Relaxed crystal structures

TiNbSn (P63/mmc), relaxed in r2SCAN:
{"group": "P6_3/mmc", "cell": {"a": 4.758, "c": 5.632}, "sites": [["Nb", "2a", 0, 0, 0], ["Ti", "2c", "1/3", "2/3", 0.25], ["Sn", "2d", "1/3", "2/3", 0.75]]}

TiMoSn (P63/mmc), relaxed in r2SCAN:
{"group": "P6_3/mmc", "cell": {"a": 4.677, "c": 5.507}, "sites": [["Mo", "2a", 0, 0, 0], ["Ti", "2c", "1/3", "2/3", 0.25], ["Sn", "2d", "1/3", "2/3", 0.75]]}

TiMoSn (P63/mmc), relaxed in r2SCAN:
{"group": "P6_3/mmc", "cell": {"a": 4.72, "c": 5.581}, "sites": [["Ti", "2a", 0, 0, 0], ["Mo", "2c", "1/3", "2/3", 0.25], ["Sn", "2d", "1/3", "2/3", 0.75]]}

Rh2Sn (P63/mmc), relaxed in r2SCAN:
{"group": "P6_3/mmc", "cell": {"a": 4.454, "c": 5.528}, "sites": [["Rh", "2a", 0, 0, 0], ["Rh", "2c", "1/3", "2/3", 0.25], ["Sn", "2d", "1/3", "2/3", 0.75]]}

CaLaSn (P63/mmc), relaxed in r2SCAN:
{"group": "P6_3/mmc", "cell": {"a": 5.487, "c": 7.186}, "sites": [["La", "2a", 0, 0, 0], ["Ca", "2c", "1/3", "2/3", 0.25], ["Sn", "2d", "1/3", "2/3", 0.75]]}

CaLaSn (P63/mmc), no spin, relaxed in r2SCAN:
{"group": "P6_3/mmc", "cell": {"a": 5.594, "c": 6.977}, "sites": [["Ca", "2a", 0, 0, 0], ["La", "2c", "1/3", "2/3", 0.25], ["Sn", "2d", "1/3", "2/3", 0.75]]}

ZrNbSn (P63/mmc), relaxed in r2SCAN:
{"group": "P6_3/mmc", "cell": {"a": 4.953, "c": 5.791}, "sites": [["Nb", "2a", 0, 0, 0], ["Zr", "2c", "1/3", "2/3", 0.25], ["Sn", "2d", "1/3", "2/3", 0.75]]}

TiZnSn (P63/mmc), no spin, relaxed in r2SCAN:
{"group": "P6_3/mmc", "cell": {"a": 4.592, "c": 5.826}, "sites": [["Ti", "2a", 0, 0, 0], ["Zn", "2c", "1/3", "2/3", 0.25], ["Sn", "2d", "1/3", "2/3", 0.75]]}

TiNbSn (P63/mmc), relaxed in r2SCAN:
{"group": "P6_3/mmc", "cell": {"a": 4.825, "c": 5.631}, "sites": [["Ti", "2a", 0, 0, 0], ["Nb", "2c", "1/3", "2/3", 0.25], ["Sn", "2d", "1/3", "2/3", 0.75]]}
